Relaxed surfaces of Se3Bi4S3 (R3m)

Miller indices refer to the conventional cell with roughly a = 4.1 Å, c = 57.0 Å. A slab's termination, or an adsorbate's site, needn't be the most stable one. Unless it was free, the lattice is the bulk crystal's, which may come from another functional.

A (0001) slab (4 Bi, 3 S and 3 Se atoms), relaxed in r2SCAN+rVV10 with the first 4 atoms held:
10
Lattice="4.0765 0 0 -2.0383 3.5304 0 0 0 30.7451" pbc="T T F"
Bi 0 0 12.486
S 0 2.354 13.886
Se 2.038 1.177 16.682
Bi 0 0 18.264
Se 0 0 7.228
Bi 0 2.354 8.814
S 2.038 1.177 10.649
S 0 2.354 20.093
Bi 2.038 1.177 21.927
Se 0 0 23.51

A (11-20) slab (24 Bi, 18 S and 18 Se atoms), relaxed in r2SCAN+rVV10:
60
Lattice="7.0607 0 0 2.3536 19.1359 0 0 0 24.6513" pbc="T T F"
Se 6.923 0.178 7.101
Se 2.454 6.716 7.061
Se 4.613 9.875 7.064
Bi 2.118 1.608 7.208
Bi 7.246 5.304 7.197
Bi 6.892 11.27 7.219
S 4.691 3.454 7.306
S 2.374 13.145 7.338
Bi 4.975 14.99 7.29
S 7.152 16.298 7.272
S 1.155 3.464 8.85
S 5.945 13.09 8.9
Bi 5.692 1.665 9.012
Bi 3.674 5.244 8.995
Bi 3.399 11.314 9.015
Bi 8.454 14.909 9.038
Se 3.336 0.123 9.109
Se 6.032 6.798 9.096
Se 8.114 9.747 9.095
S 3.737 16.292 9.121
S 4.674 3.465 11.347
Se 6.986 0.06 11.391
Bi 2.242 1.62 11.426
Bi 7.107 5.288 11.428
Se 2.37 6.843 11.377
Se 4.669 9.679 11.355
Bi 7.003 11.223 11.423
S 2.356 13.07 11.372
Bi 4.801 14.915 11.449
S 7.076 16.318 11.459
Bi 5.772 1.62 13.225
Bi 3.577 5.288 13.224
Bi 3.473 11.223 13.228
Bi 8.331 14.915 13.202
S 3.546 16.318 13.192
Se 3.456 0.06 13.261
S 1.144 3.465 13.304
Se 5.901 6.843 13.275
Se 8.199 9.679 13.297
S 5.887 13.07 13.28
Se 6.866 0.123 15.542
S 7.267 16.292 15.531
Bi 2.162 1.665 15.639
Se 2.502 6.798 15.555
Se 4.584 9.747 15.556
Bi 6.93 11.314 15.636
Bi 4.924 14.909 15.614
Bi 7.204 5.244 15.656
S 4.685 3.464 15.801
S 2.414 13.09 15.751
S 1.16 3.454 17.345
S 5.905 13.145 17.313
Bi 5.648 1.608 17.443
Bi 3.362 11.27 17.432
Bi 8.506 14.99 17.361
S 3.622 16.298 17.38
Bi 3.716 5.304 17.454
Se 3.392 0.178 17.55
Se 5.985 6.716 17.59
Se 8.143 9.875 17.587

A (0001) slab (4 Bi, 3 S and 3 Se atoms), relaxed in r2SCAN+rVV10 with the first 4 atoms held:
10
Lattice="4.0765 0 0 -2.0383 3.5304 0 0 0 30.7994" pbc="T T F"
Bi 0 0 12.473
Se 0 2.354 14.063
Se 2.038 1.177 16.914
Bi 0 0 18.501
Se 0 0 7.229
Bi 0 2.354 8.812
S 2.038 1.177 10.645
S 0 2.354 20.33
Bi 2.038 1.177 22.172
S 0 0 23.565

A (1 0 -1 10) slab (16 Bi, 12 S and 12 Se atoms), relaxed in r2SCAN+rVV10 with the first 20 atoms held:
40
Lattice="4.0765 0 0 0 22.4648 0 0 0 24.0049" pbc="T T F"
Se 2.038 3.954 10.237
Se 0 15.088 10.298
Bi 0 5.923 10.408
S 2.038 8.106 10.447
Bi 0 10.28 10.491
Bi 2.038 17.052 10.472
S 0 19.236 10.51
Bi 2.038 21.403 10.559
Se 0 0.909 10.728
S 2.038 12.089 10.76
Se 0 5.803 13.244
Se 2.038 16.937 13.305
Bi 2.038 7.772 13.415
S 0 9.955 13.454
Bi 2.038 12.13 13.498
Bi 0 18.901 13.479
S 2.038 21.085 13.517
Bi 0 0.787 13.566
Se 2.038 2.758 13.735
S 0 13.938 13.768
Se 0 2.066 7.26
Se 2.038 13.18 7.315
Bi 2.038 3.841 7.448
Bi 0 14.953 7.508
S 0 6.356 7.607
S 2.038 17.438 7.656
Bi 2.038 8.267 7.757
Bi 0 19.343 7.811
S 0 10.204 7.922
Se 2.038 21.442 7.853
Se 2.038 7.723 16.119
Bi 0 9.811 16.147
Se 0 18.88 16.185
Bi 2.038 20.967 16.216
S 2.038 11.725 16.296
S 0 0.428 16.373
Bi 0 14.168 16.424
Bi 2.038 2.891 16.519
S 2.038 15.784 16.563
Se 0 4.675 16.695

A (10-17) slab (16 Bi, 12 S and 12 Se atoms), relaxed in r2SCAN+rVV10 with the first 16 atoms held:
40
Lattice="4.0765 0 0 -2.0383 20.8336 0 0 0 27.4555" pbc="T T F"
S 2.038 5.492 11.281
Bi 0 7.629 11.642
Se 0 12.639 12.048
Se 2.038 9.555 12.094
Bi 2.038 14.562 12.501
S 0 16.717 12.855
Bi 2.038 18.862 13.213
Se 0 2.813 13.715
S 0 20.613 13.74
Bi 2.038 4.732 14.171
S 0 6.887 14.524
Bi 2.038 9.025 14.885
Se 0 10.951 15.337
Se 2.038 14.035 15.291
Bi 0 15.958 15.744
S 2.038 18.113 16.098
Se 2.038 20.652 7.265
Bi 2.038 1.563 7.682
S 0 4.012 8.179
Bi 2.038 5.933 8.648
Se 2.038 11.204 8.825
Se 0 7.995 8.943
Bi 0 12.932 9.272
S 2.038 15.409 9.794
Bi 0 17.279 10.201
Se 2.038 1.292 10.453
S 2.038 19.171 10.672
Bi 0 3.198 10.855
Bi 0 20.381 16.519
Se 2.038 4.321 16.832
S 0 1.289 16.983
Bi 0 6.376 17.187
S 2.038 8.261 17.606
Bi 0 10.684 18.111
Se 0 15.574 18.435
Se 2.038 12.425 18.536
Bi 2.038 17.632 18.724
S 0 19.551 19.176
Bi 0 1.141 19.642
S 2.038 2.731 19.971
